Relaxed point defects in CuInMo2O8 (P-1)

Each is one defect in a periodic cell, named by the atoms that it adds and removes. Nearby atoms may have rearranged, and its site needn't be the most stable one. Unless it was free, the lattice is the bulk crystal's, which may come from another functional.

Cu in place of one O atom (Cu9In8Mo16O63, charge +1), loosely relaxed in r2SCAN:
96
Lattice="-4.392 -9.9342 -0.0802 -10.8824 0.0463 0.0642 -0.4089 0.0259 -14.6631" pbc="T T T"
Cu -8.257 -5.043 -14.351
O -8.792 -8.721 -14.252
O -11.825 -4.037 -14.191
O -6.705 -4.141 -14.013
Cu -0.582 -0.103 -13.747
Mo -13.54 -8.524 -12.914
O -11.983 -9.294 -12.641
Mo -8.143 -8.492 -12.649
Mo -11.275 -3.633 -12.586
O -6.587 -9.375 -12.546
O -13.534 -6.81 -12.51
O -4.253 -4.285 -12.459
Mo -5.903 -3.624 -12.542
O -5.834 -1.845 -12.452
O -7.934 -6.737 -12.366
O -9.586 -4.212 -12.411
O -11.406 -1.857 -12.389
O -14.877 -9.381 -12.119
O -9.198 -9.164 -11.421
O -12.285 -4.348 -11.347
O -6.818 -4.202 -11.153
In -3.207 -5.448 -11.005
In -6.511 -0.458 -10.996
In -1.144 -0.524 -10.879
In -8.595 -5.349 -10.843
O -4.978 -6.584 -10.61
O -10.381 -6.509 -10.589
O -2.908 -1.649 -10.619
O -8.321 -1.536 -10.617
O -6.015 -8.961 -9.58
O -11.485 -8.935 -9.639
O -3.833 -4.037 -9.5
O -12.997 -6.478 -9.427
O -9.275 -3.905 -9.429
O -5.484 -1.585 -9.429
O -10.855 -1.429 -9.352
Mo -11.368 -7.202 -9.312
Mo -5.929 -7.214 -9.28
O -7.554 -6.485 -9.347
Mo -3.844 -2.284 -9.271
Mo -9.213 -2.148 -9.235
O -10.533 -6.841 -7.784
O -5.077 -6.808 -7.777
O -2.992 -1.75 -7.808
O -8.335 -1.643 -7.784
Cu -8.912 -7.544 -7.314
Cu -14.315 -7.424 -7.333
Cu -6.733 -2.376 -7.338
Cu -1.345 -2.346 -7.345
O -7.25 -8.203 -6.93
O -12.702 -8.123 -6.9
O -5.133 -3.111 -6.886
O -10.575 -2.894 -6.845
Mo -6.456 -7.657 -5.439
Mo -11.846 -7.589 -5.436
Mo -4.326 -2.703 -5.359
O -10.196 -8.276 -5.286
O -6.51 -5.902 -5.271
O -8.134 -3.464 -5.339
O -2.683 -3.393 -5.263
Mo -9.709 -2.639 -5.322
O -4.781 -8.272 -5.23
O -11.82 -5.834 -5.203
O -4.211 -0.961 -5.086
O -9.491 -0.924 -4.919
O -7.396 -8.289 -4.098
O -12.783 -8.201 -4.085
O -5.306 -3.369 -4.057
O -10.681 -3.326 -4.033
In -9.174 -9.416 -3.761
In -7.109 -4.52 -3.764
In -14.569 -9.326 -3.714
In -12.47 -4.429 -3.718
O -3.395 -5.608 -3.504
O -6.569 -0.658 -3.442
O -8.869 -5.666 -3.293
O -1.053 -0.599 -3.305
O -6.023 -5.754 -2.36
O -7.829 -3.012 -2.408
O -9.924 -8.124 -2.207
O -11.546 -5.633 -2.168
O -2.121 -3.042 -2.209
O -4.085 -8.024 -2.086
Mo -4.324 -6.212 -2.147
Mo -7.514 -1.289 -2.111
O -3.684 -0.558 -2.104
Mo -9.893 -6.332 -2.034
Mo -2.031 -1.259 -2.004
O -9.053 -0.31 -1.962
O -3.703 -5.481 -0.691
O -6.56 -1.114 -0.662
Cu -13.81 -8.894 -0.559
O -9.253 -5.936 -0.461
O -1.251 -0.829 -0.499
Cu -9.598 -9.867 -0.379
Cu -12.931 -4.74 -0.286

Cu in place of one O atom (Cu9In8Mo16O63, charge -1), loosely relaxed in r2SCAN:
96
Lattice="-4.392 -9.9342 -0.0802 -10.8824 0.0463 0.0642 -0.4089 0.0259 -14.6631" pbc="T T T"
Cu -13.433 -4.856 -14.606
O -8.637 -9.026 -14.146
O -14.215 -8.917 -14.114
O -6.642 -3.81 -14.13
O -12.039 -3.808 -14.035
Mo -13.448 -8.464 -12.603
Mo -8.021 -8.483 -12.593
O -4.254 -4.312 -12.61
Mo -5.864 -3.53 -12.584
O -11.806 -9.161 -12.537
O -8.044 -6.702 -12.531
Mo -11.325 -3.427 -12.473
O -13.381 -6.68 -12.449
O -6.355 -9.065 -12.344
O -9.711 -4.167 -12.346
O -5.694 -1.779 -12.283
O -11.216 -1.66 -12.251
O -14.377 -9.082 -11.253
O -9.046 -9.094 -11.298
O -6.835 -4.239 -11.305
O -12.363 -4.069 -11.206
In -3.231 -5.344 -11.034
In -8.608 -5.395 -10.933
In -6.421 -0.311 -10.879
In -0.896 -0.277 -10.762
O -10.445 -6.443 -10.528
O -8.139 -1.536 -10.531
O -4.915 -6.47 -10.379
O -2.711 -1.379 -10.418
O -3.997 -3.799 -9.748
O -11.582 -8.82 -9.561
O -7.651 -6.607 -9.466
O -9.183 -3.947 -9.462
O -13.049 -6.292 -9.422
Mo -11.473 -7.076 -9.256
O -10.703 -1.467 -9.28
O -5.345 -1.296 -9.277
O -5.739 -8.941 -9.195
Mo -9.084 -2.202 -9.202
Mo -3.777 -2.125 -9.246
Mo -5.934 -7.142 -9.128
O -10.743 -6.691 -7.672
O -8.233 -1.828 -7.691
O -3.03 -2.053 -7.622
Cu -9.013 -7.225 -7.497
Cu -5.349 -5.534 -7.258
O -7.337 -7.876 -7.196
Cu -4.115 -7.555 -7.229
Cu -6.802 -2.844 -7.156
Cu -12.218 -2.572 -7.225
O -13.116 -7.882 -6.933
O -5.166 -3.634 -6.861
O -10.547 -3.153 -6.845
Mo -6.436 -7.671 -5.654
O -10.508 -8.466 -5.478
Mo -12.09 -7.629 -5.505
O -4.874 -8.571 -5.419
Mo -4.294 -2.821 -5.432
O -4.376 -1.057 -5.361
O -8.075 -3.481 -5.282
Mo -9.72 -2.762 -5.323
O -6.234 -5.941 -5.159
O -2.641 -3.424 -5.164
O -11.897 -5.915 -5.095
O -9.614 -1.027 -5.037
O -7.535 -8.361 -4.426
O -12.986 -8.302 -4.147
In -9.303 -9.494 -3.995
O -10.674 -3.418 -4.003
O -5.24 -3.329 -4.036
In -14.719 -9.478 -3.735
In -7.004 -4.551 -3.704
In -12.483 -4.518 -3.595
O -8.822 -5.716 -3.502
O -6.688 -0.735 -3.464
O -3.422 -5.68 -3.392
O -1.195 -0.797 -3.442
O -9.897 -8.136 -2.411
O -4.499 -8.131 -2.294
O -3.844 -0.671 -2.33
Mo -9.765 -6.372 -2.17
O -2.262 -3.151 -2.181
O -7.726 -3.118 -2.246
Mo -4.368 -6.357 -2.068
O -11.402 -5.635 -2.124
O -6.009 -5.616 -2.075
Mo -2.21 -1.359 -2.121
Mo -7.608 -1.334 -2.098
O -9.25 -0.616 -2.115
O -8.912 -6.012 -0.678
O -3.538 -5.979 -0.571
O -6.771 -0.896 -0.618
O -1.493 -0.829 -0.608
Cu -4.375 -9.87 -0.179
Cu -7.484 -4.951 -0.21
Cu -5.284 0.015 -0.086

Cu in place of one In atom (Cu9In7Mo16O64, charge -2), loosely relaxed in r2SCAN:
96
Lattice="-4.392 -9.9342 -0.0802 -10.8824 0.0463 0.0642 -0.4089 0.0259 -14.6631" pbc="T T T"
Cu -4.852 -9.898 -14.642
Cu -8.153 -4.878 -14.561
O -6.668 -3.9 -14.154
O -14.241 -8.9 -14.117
Cu -6.158 -0.063 -14.082
O -8.948 -8.994 -14.038
O -12.25 -4.121 -13.91
Cu -3.026 -5.224 -13.845
O -4.252 -4.129 -12.651
O -6.411 -9.228 -12.65
Mo -13.458 -8.46 -12.6
Mo -8.058 -8.521 -12.61
Mo -5.872 -3.456 -12.646
O -11.769 -9.146 -12.548
O -13.418 -6.698 -12.459
O -7.953 -6.737 -12.508
O -9.7 -4.28 -12.495
Mo -11.387 -3.608 -12.476
O -5.789 -1.637 -12.499
O -11.291 -1.8 -12.384
O -14.44 -9.123 -11.291
O -6.816 -4.129 -11.313
O -8.961 -9.127 -11.222
O -12.279 -4.224 -11.123
In -8.593 -5.319 -10.999
In -0.969 -0.396 -11.005
In -6.38 -0.35 -10.877
Cu -3.085 -5.376 -10.807
O -10.375 -6.445 -10.56
O -4.832 -6.408 -10.592
O -8.21 -1.472 -10.63
O -2.741 -1.518 -10.571
O -5.971 -8.835 -9.717
O -3.803 -3.919 -9.575
O -11.434 -8.882 -9.535
O -7.502 -6.358 -9.493
O -9.213 -3.863 -9.538
Mo -5.86 -7.09 -9.381
O -5.401 -1.533 -9.397
O -10.789 -1.421 -9.372
O -12.969 -6.464 -9.264
Mo -3.725 -2.219 -9.284
Mo -9.148 -2.119 -9.293
Mo -11.334 -7.126 -9.245
O -5.104 -6.77 -7.779
O -8.294 -1.675 -7.797
Cu -14.209 -7.199 -7.669
O -10.539 -6.697 -7.697
O -2.95 -1.863 -7.699
Cu -6.655 -2.405 -7.49
Cu -8.89 -7.399 -7.433
Cu -12.146 -2.427 -7.362
O -7.298 -8.155 -7.039
O -12.785 -8.111 -6.906
O -5.154 -3.25 -6.921
O -10.512 -3.09 -6.937
Mo -6.458 -7.701 -5.539
O -4.851 -8.448 -5.37
Mo -11.956 -7.668 -5.417
Mo -9.731 -2.717 -5.387
Mo -4.31 -2.748 -5.444
O -10.325 -8.388 -5.285
O -8.112 -3.451 -5.274
O -2.69 -3.471 -5.278
O -6.401 -5.959 -5.213
O -11.91 -5.913 -5.174
O -4.275 -0.994 -5.195
O -9.626 -0.978 -5.092
O -7.445 -8.362 -4.24
O -12.918 -8.307 -4.085
O -10.727 -3.381 -4.101
O -5.27 -3.374 -4.107
In -14.695 -9.45 -3.754
In -9.238 -9.488 -3.802
In -7.04 -4.533 -3.75
In -12.517 -4.512 -3.683
O -8.813 -5.68 -3.412
O -3.394 -5.697 -3.361
O -1.176 -0.749 -3.426
O -6.622 -0.686 -3.312
O -9.849 -8.1 -2.297
O -4.509 -8.141 -2.316
O -7.737 -3.128 -2.286
O -2.245 -3.143 -2.28
O -11.437 -5.671 -2.245
O -6.047 -5.653 -2.222
O -9.287 -0.663 -2.175
O -3.794 -0.69 -2.247
Mo -4.413 -6.366 -2.086
Mo -9.797 -6.333 -2.108
Mo -7.65 -1.36 -2.051
Mo -2.16 -1.377 -2.11
O -1.454 -0.952 -0.564
O -3.736 -5.999 -0.53
O -9.116 -5.918 -0.547
O -6.996 -0.992 -0.479

Cu in place of one In atom (Cu9In7Mo16O64, charge -1, atomic moments summing to 1 μB), loosely relaxed in r2SCAN:
96
Lattice="-4.392 -9.9342 -0.0802 -10.8824 0.0463 0.0642 -0.4089 0.0259 -14.6631" pbc="T T T"
O -14.154 -8.791 -14.169
O -6.673 -3.818 -14.243
Cu -6.157 -0.064 -14.111
O -8.968 -8.98 -14.028
Cu -3.048 -5.145 -13.951
O -12.296 -4.089 -13.894
O -4.254 -4.045 -12.749
Mo -5.893 -3.406 -12.724
O -6.434 -9.243 -12.633
Mo -8.073 -8.526 -12.596
Mo -13.453 -8.376 -12.615
O -11.787 -9.073 -12.524
O -7.95 -6.749 -12.465
O -9.76 -4.302 -12.491
O -5.84 -1.594 -12.533
O -13.431 -6.59 -12.432
Mo -11.423 -3.625 -12.449
O -11.298 -1.839 -12.317
O -14.451 -9.087 -11.358
O -6.827 -4.108 -11.404
O -8.973 -9.139 -11.207
O -12.331 -4.27 -11.098
In -8.586 -5.299 -11.012
In -0.976 -0.372 -11.007
Cu -3.074 -5.382 -10.893
In -6.388 -0.341 -10.872
O -4.769 -6.355 -10.692
O -2.747 -1.507 -10.553
O -8.222 -1.425 -10.613
O -10.352 -6.444 -10.521
O -5.946 -8.759 -9.751
O -3.766 -3.971 -9.651
O -9.249 -3.83 -9.587
O -11.405 -8.885 -9.506
O -7.421 -6.266 -9.505
Mo -5.797 -7.016 -9.446
O -5.399 -1.593 -9.436
O -10.796 -1.359 -9.36
Mo -3.733 -2.264 -9.313
Mo -9.17 -2.092 -9.292
Mo -11.304 -7.134 -9.213
O -12.943 -6.48 -9.231
O -5.001 -6.702 -7.887
O -8.315 -1.697 -7.785
O -10.505 -6.739 -7.664
O -2.983 -1.908 -7.725
Cu -14.16 -7.248 -7.624
Cu -8.862 -7.436 -7.36
Cu -6.705 -2.448 -7.411
Cu -12.185 -2.467 -7.345
O -7.24 -8.144 -6.998
O -12.762 -8.173 -6.857
O -5.166 -3.264 -6.908
O -10.533 -3.101 -6.945
Mo -6.464 -7.725 -5.459
Mo -11.944 -7.705 -5.366
Mo -4.333 -2.777 -5.418
Mo -9.746 -2.733 -5.395
O -4.831 -8.422 -5.334
O -8.125 -3.466 -5.278
O -2.71 -3.499 -5.25
O -10.308 -8.41 -5.243
O -6.405 -5.979 -5.174
O -4.285 -1.026 -5.167
O -11.924 -5.949 -5.137
O -9.634 -0.995 -5.097
O -7.446 -8.401 -4.169
O -10.736 -3.397 -4.109
O -5.296 -3.404 -4.086
O -12.903 -8.345 -4.033
In -14.692 -9.478 -3.754
In -9.243 -9.531 -3.755
In -12.52 -4.529 -3.657
In -7.077 -4.541 -3.74
O -1.192 -0.767 -3.474
O -8.839 -5.711 -3.435
O -3.405 -5.708 -3.289
O -6.638 -0.725 -3.286
O -4.526 -8.173 -2.296
O -9.869 -8.123 -2.276
O -11.444 -5.686 -2.216
O -6.085 -5.692 -2.212
O -7.758 -3.161 -2.241
O -2.202 -3.148 -2.246
O -3.772 -0.714 -2.206
Mo -9.802 -6.356 -2.11
Mo -4.453 -6.399 -2.056
Mo -2.124 -1.376 -2.114
O -9.32 -0.688 -2.147
Mo -7.676 -1.384 -2.026
O -9.081 -5.926 -0.57
O -1.341 -0.895 -0.619
O -3.834 -6.056 -0.467
O -7.036 -0.985 -0.458
Cu -15.179 -9.768 -0.128
Cu -7.676 -4.872 -0.093

Mo in place of one O atom (Cu8In8Mo17O63, charge -2, atomic moments summing to 1.8 μB), loosely relaxed in r2SCAN:
96
Lattice="-4.392 -9.9342 -0.0802 -10.8824 0.0463 0.0642 -0.4089 0.0259 -14.6631" pbc="T T T"
Cu -13.041 -5.411 -14.493
Cu -10.675 -9.707 -14.355
Cu -8.156 -5.125 -14.397
Cu -5.337 -9.392 -14.262
O -11.913 -3.963 -14.184
O -8.969 -8.863 -14.138
O -6.785 -3.956 -14.027
Mo -13.444 -8.4 -12.954
O -11.75 -9.257 -12.783
Mo -8.144 -8.432 -12.668
O -13.324 -6.542 -12.696
O -6.524 -9.222 -12.646
O -4.284 -4.254 -12.634
Mo -11.261 -3.504 -12.625
Mo -5.902 -3.523 -12.579
O -7.985 -6.639 -12.516
O -9.597 -4.173 -12.47
O -11.222 -1.743 -12.463
O -5.749 -1.751 -12.424
O -14.535 -9.098 -11.65
O -9.074 -9.048 -11.306
O -12.285 -4.113 -11.325
In -3.149 -5.394 -11.191
O -6.807 -4.138 -11.194
In -6.486 -0.281 -11.021
In -0.88 -0.305 -11.05
In -8.609 -5.283 -10.945
O -4.956 -6.461 -10.689
O -10.408 -6.427 -10.617
O -8.205 -1.494 -10.594
O -2.684 -1.419 -10.63
O -3.839 -3.866 -9.793
O -11.487 -8.815 -9.602
O -5.96 -8.836 -9.616
O -7.558 -6.405 -9.467
O -13.017 -6.334 -9.481
O -9.285 -3.865 -9.486
O -5.341 -1.399 -9.497
Mo -5.908 -7.091 -9.359
Mo -3.724 -2.145 -9.418
O -10.767 -1.354 -9.366
Mo -11.405 -7.07 -9.323
Mo -9.162 -2.111 -9.259
O -10.596 -6.619 -7.8
O -5.097 -6.632 -7.844
O -2.974 -1.886 -7.828
O -8.312 -1.682 -7.759
Cu -3.526 -7.388 -7.365
Cu -8.969 -7.279 -7.353
Cu -6.761 -2.504 -7.314
Cu -1.358 -2.464 -7.243
O -12.756 -8.018 -6.987
O -7.328 -7.931 -6.946
O -5.205 -3.313 -6.86
O -10.577 -2.947 -6.699
O -4.854 -8.588 -5.502
Mo -11.903 -7.639 -5.456
Mo -6.427 -7.734 -5.425
Mo -4.363 -2.789 -5.38
O -10.266 -8.368 -5.348
O -2.728 -3.487 -5.252
O -8.164 -3.746 -5.236
Mo -9.698 -2.847 -5.158
O -4.28 -1.029 -5.247
O -11.818 -5.903 -5.127
O -6.238 -6.042 -4.944
O -9.351 -1.155 -4.71
O -7.42 -8.464 -4.175
O -12.9 -8.272 -4.148
O -5.323 -3.343 -4.01
O -10.733 -3.506 -3.907
In -14.66 -9.488 -3.768
In -9.237 -9.522 -3.832
In -12.584 -4.57 -3.589
In -7.03 -4.568 -3.551
O -6.655 -0.671 -3.484
O -3.468 -5.73 -3.428
O -8.78 -5.776 -3.252
O -1.024 -0.895 -3.292
O -4.691 -8.171 -2.539
O -7.952 -2.967 -2.388
O -9.936 -8.203 -2.276
O -3.759 -0.702 -2.308
O -2.278 -3.189 -2.159
Mo -4.436 -6.415 -2.078
O -11.461 -5.736 -2.106
Mo -7.532 -1.256 -2.072
Mo -9.83 -6.443 -2.003
Mo -2.153 -1.412 -2.023
O -6.011 -5.529 -1.935
O -8.98 -0.118 -1.752
O -3.105 -6.546 -0.685
O -6.459 -1.188 -0.711
Mo -13.845 -8.467 -0.483
O -1.56 -0.927 -0.455
O -9.17 -6.097 -0.415

Mo in place of one O atom (Cu8In8Mo17O63, charge -4), loosely relaxed in r2SCAN:
96
Lattice="-4.392 -9.9342 -0.0802 -10.8824 0.0463 0.0642 -0.4089 0.0259 -14.6631" pbc="T T T"
Cu -10.847 -9.426 -14.497
Cu -5.216 -9.277 -14.293
O -9.045 -8.715 -14.152
O -11.907 -3.801 -14.209
O -6.785 -3.795 -14.158
Mo -13.393 -8.451 -12.917
O -11.711 -9.318 -12.727
O -6.506 -9.202 -12.748
Mo -8.138 -8.425 -12.693
O -13.225 -6.587 -12.733
O -4.338 -4.362 -12.729
Mo -5.921 -3.54 -12.675
Mo -11.288 -3.476 -12.606
O -9.673 -4.209 -12.453
O -7.981 -6.683 -12.363
O -5.653 -1.799 -12.386
O -11.175 -1.726 -12.37
O -14.558 -9.033 -11.605
O -12.36 -4.118 -11.355
O -9.02 -9.13 -11.336
In -3.175 -5.464 -11.285
O -6.883 -4.139 -11.312
In -0.929 -0.249 -11.065
In -6.416 -0.339 -10.997
In -8.657 -5.254 -10.934
O -5.009 -6.464 -10.757
O -8.177 -1.497 -10.591
O -2.665 -1.462 -10.63
O -10.406 -6.454 -10.505
O -3.873 -3.919 -9.867
O -6.141 -8.799 -9.704
O -11.451 -8.862 -9.563
O -13.053 -6.401 -9.537
O -9.402 -3.801 -9.524
Mo -5.963 -7.062 -9.411
O -7.567 -6.262 -9.399
Mo -3.7 -2.221 -9.429
O -5.293 -1.422 -9.45
O -10.736 -1.205 -9.351
Mo -11.453 -7.118 -9.257
Mo -9.181 -2.056 -9.259
O -5.072 -6.722 -7.931
O -2.921 -2.056 -7.841
O -8.308 -1.705 -7.756
O -10.676 -6.62 -7.707
Cu -9.013 -7.263 -7.357
Cu -3.681 -7.672 -7.187
Cu -6.811 -2.564 -7.214
Cu -1.382 -2.668 -7.09
O -12.777 -8.018 -7.044
O -7.382 -7.962 -6.995
O -5.217 -3.317 -6.806
O -10.553 -3.062 -6.631
O -4.86 -8.654 -5.649
Mo -6.45 -7.769 -5.489
Mo -11.992 -7.564 -5.486
O -10.363 -8.274 -5.302
Mo -4.379 -2.708 -5.345
O -4.296 -0.93 -5.294
O -6.205 -6.083 -5.147
O -12.039 -5.837 -5.108
O -8.179 -3.702 -5.1
O -2.742 -3.424 -5.119
Mo -9.737 -2.879 -5.058
O -9.45 -1.142 -4.717
O -7.468 -8.418 -4.204
O -13.016 -8.224 -4.214
O -5.343 -3.165 -3.989
In -14.738 -9.46 -3.793
In -9.287 -9.47 -3.831
O -10.819 -3.534 -3.848
O -9.033 -5.965 -3.613
O -6.666 -0.686 -3.561
In -6.943 -4.75 -3.361
In -12.73 -4.578 -3.425
O -1.09 -0.873 -3.361
O -4.885 -8.014 -2.85
O -3.662 -5.461 -2.859
O -8.143 -2.795 -2.291
O -3.791 -0.684 -2.335
O -10.026 -8.251 -2.221
Mo -9.831 -6.444 -2.151
Mo -7.548 -1.174 -2.101
O -11.422 -5.609 -2.029
O -2.216 -3.093 -2.003
Mo -2.161 -1.32 -2.017
O -9.034 -0.07 -1.896
Mo -4.313 -6.728 -1.666
O -8.769 -5.914 -0.861
Cu -6.973 -5.167 -0.799
O -13.48 -6.679 -0.745
O -6.469 -1.105 -0.716
Mo -13.57 -8.581 -0.52
O -1.546 -0.704 -0.504
O -5.477 -6.376 -0.405
Cu -12.371 -5.372 -0.036

Mo in place of one O atom (Cu8In8Mo17O63, charge -1, atomic moments summing to 0.9 μB), loosely relaxed in r2SCAN:
96
Lattice="-4.392 -9.9342 -0.0802 -10.8824 0.0463 0.0642 -0.4089 0.0259 -14.6631" pbc="T T T"
Cu -13.056 -5.353 -14.459
Cu -10.722 -9.68 -14.395
Cu -5.368 -9.361 -14.266
Cu -8.239 -5.119 -14.276
O -8.997 -8.855 -14.154
O -11.874 -3.94 -14.217
O -6.782 -3.987 -14.04
Mo -13.441 -8.364 -12.991
O -11.772 -9.229 -12.81
O -6.526 -9.213 -12.673
Mo -8.147 -8.424 -12.698
O -13.312 -6.539 -12.712
O -4.266 -4.248 -12.654
Mo -11.216 -3.504 -12.653
O -7.983 -6.626 -12.551
Mo -5.89 -3.52 -12.608
O -9.549 -4.187 -12.529
O -11.175 -1.743 -12.483
O -5.757 -1.742 -12.482
O -14.533 -9.085 -11.715
O -12.244 -4.127 -11.364
O -9.069 -9.041 -11.334
In -3.134 -5.366 -11.195
O -6.784 -4.126 -11.211
In -6.465 -0.288 -11.056
In -0.876 -0.308 -11.082
In -8.578 -5.279 -10.953
O -4.927 -6.457 -10.709
O -10.375 -6.424 -10.656
O -8.194 -1.48 -10.663
O -2.668 -1.429 -10.68
O -3.81 -3.862 -9.79
O -5.954 -8.839 -9.663
O -11.467 -8.819 -9.645
O -7.529 -6.404 -9.472
O -12.997 -6.348 -9.524
O -9.29 -3.84 -9.543
O -5.315 -1.402 -9.528
Mo -11.38 -7.074 -9.371
Mo -5.88 -7.099 -9.388
Mo -3.693 -2.136 -9.443
O -10.744 -1.326 -9.399
Mo -9.139 -2.087 -9.315
O -5.07 -6.697 -7.859
O -2.928 -1.868 -7.862
O -10.594 -6.633 -7.833
O -8.284 -1.685 -7.817
Cu -8.961 -7.269 -7.371
Cu -14.362 -7.383 -7.329
Cu -6.741 -2.491 -7.325
Cu -1.306 -2.432 -7.278
O -12.725 -8.076 -6.966
O -7.344 -7.941 -6.915
O -5.197 -3.29 -6.805
O -10.561 -2.938 -6.653
O -4.864 -8.583 -5.464
Mo -6.444 -7.732 -5.405
Mo -11.936 -7.644 -5.427
O -10.287 -8.317 -5.274
Mo -4.385 -2.785 -5.312
O -8.159 -3.753 -5.22
O -2.747 -3.474 -5.166
O -4.306 -1.024 -5.197
O -11.918 -5.904 -5.127
Mo -9.688 -2.86 -5.12
O -6.252 -6.038 -4.942
O -9.343 -1.174 -4.64
O -12.928 -8.327 -4.153
O -7.42 -8.452 -4.135
O -10.723 -3.551 -3.891
O -5.35 -3.348 -3.949
In -14.698 -9.504 -3.772
In -9.237 -9.51 -3.787
In -12.583 -4.562 -3.568
In -7.037 -4.599 -3.521
O -6.664 -0.65 -3.449
O -3.436 -5.75 -3.317
O -1.044 -0.906 -3.286
O -8.795 -5.774 -3.207
O -4.611 -8.217 -2.448
O -7.974 -2.974 -2.407
O -3.768 -0.747 -2.29
O -9.918 -8.21 -2.219
O -11.509 -5.771 -2.12
O -2.256 -3.218 -2.109
Mo -7.593 -1.259 -2.086
Mo -9.861 -6.444 -1.974
Mo -4.407 -6.443 -1.997
Mo -2.154 -1.435 -2.004
O -6.015 -5.621 -1.932
O -9.048 -0.133 -1.777
O -6.562 -1.173 -0.701
Mo -13.91 -8.424 -0.584
O -3.173 -6.47 -0.56
O -1.555 -0.919 -0.455
O -9.243 -6.067 -0.385

Mo in place of one O atom (Cu8In8Mo17O63, charge -3, atomic moments summing to 0.9 μB), loosely relaxed in r2SCAN:
96
Lattice="-4.392 -9.9342 -0.0802 -10.8824 0.0463 0.0642 -0.4089 0.0259 -14.6631" pbc="T T T"
Cu -12.817 -5.334 -14.635
Cu -10.901 -9.476 -14.397
Cu -5.092 -9.263 -14.263
O -11.977 -3.778 -14.157
O -6.73 -3.784 -14.188
O -9.061 -8.806 -14.11
Mo -13.452 -8.462 -12.814
O -6.507 -9.255 -12.73
Mo -8.135 -8.464 -12.677
O -13.347 -6.59 -12.705
O -4.314 -4.268 -12.685
Mo -5.916 -3.486 -12.686
O -11.736 -9.22 -12.63
Mo -11.309 -3.469 -12.571
O -9.689 -4.195 -12.47
O -7.963 -6.715 -12.411
O -5.724 -1.727 -12.405
O -11.197 -1.719 -12.327
O -14.648 -9.037 -11.557
O -9.008 -9.114 -11.289
O -12.351 -4.126 -11.306
O -6.881 -4.123 -11.345
In -3.211 -5.422 -11.234
In -8.635 -5.26 -10.984
In -0.982 -0.288 -11.003
In -6.41 -0.32 -10.938
O -5.034 -6.438 -10.703
O -10.418 -6.418 -10.608
O -2.704 -1.48 -10.545
O -8.189 -1.424 -10.514
O -3.884 -3.922 -9.778
O -6.157 -8.802 -9.681
O -9.348 -3.802 -9.555
O -11.426 -8.822 -9.547
O -13.06 -6.405 -9.539
Mo -5.993 -7.066 -9.377
O -7.597 -6.27 -9.407
O -5.317 -1.417 -9.396
Mo -11.427 -7.065 -9.326
Mo -3.732 -2.223 -9.332
O -10.774 -1.255 -9.316
Mo -9.196 -2.069 -9.225
O -5.105 -6.741 -7.886
O -10.691 -6.561 -7.779
O -2.949 -2.009 -7.748
O -8.362 -1.732 -7.698
Cu -9.056 -7.251 -7.354
Cu -3.695 -7.711 -7.195
Cu -6.845 -2.569 -7.167
Cu -12.247 -2.625 -7.078
O -7.421 -7.965 -7.026
O -12.797 -8.085 -6.942
O -5.202 -3.262 -6.828
O -10.541 -3.127 -6.72
O -4.88 -8.677 -5.664
Mo -6.461 -7.769 -5.535
Mo -12.022 -7.606 -5.411
Mo -4.344 -2.679 -5.366
O -10.349 -8.227 -5.303
O -4.252 -0.904 -5.272
O -6.177 -6.092 -5.183
O -8.151 -3.707 -5.193
Mo -9.712 -2.902 -5.154
O -12.12 -5.875 -5.084
O -2.725 -3.435 -5.128
O -9.465 -1.159 -4.79
O -7.46 -8.382 -4.222
O -12.994 -8.306 -4.124
O -5.312 -3.156 -4.019
In -14.77 -9.503 -3.856
O -10.793 -3.554 -3.945
In -9.278 -9.449 -3.831
O -9.003 -5.946 -3.656
O -6.682 -0.658 -3.641
In -6.89 -4.774 -3.39
In -12.712 -4.531 -3.434
O -1.14 -0.87 -3.432
O -4.842 -8.088 -2.794
O -3.578 -5.544 -2.822
O -8.117 -2.846 -2.442
O -10.056 -8.207 -2.262
O -3.779 -0.614 -2.286
Mo -9.806 -6.405 -2.193
Mo -7.602 -1.205 -2.228
O -11.368 -5.525 -2.083
O -2.228 -3.046 -2.026
Mo -2.146 -1.274 -2.031
O -9.122 -0.171 -1.967
Mo -4.177 -6.834 -1.649
O -8.734 -5.916 -0.891
O -13.287 -6.77 -0.798
Cu -6.939 -5.204 -0.816
O -6.624 -1.002 -0.779
O -1.434 -0.645 -0.564
Mo -13.412 -8.669 -0.499
O -5.362 -6.364 -0.456
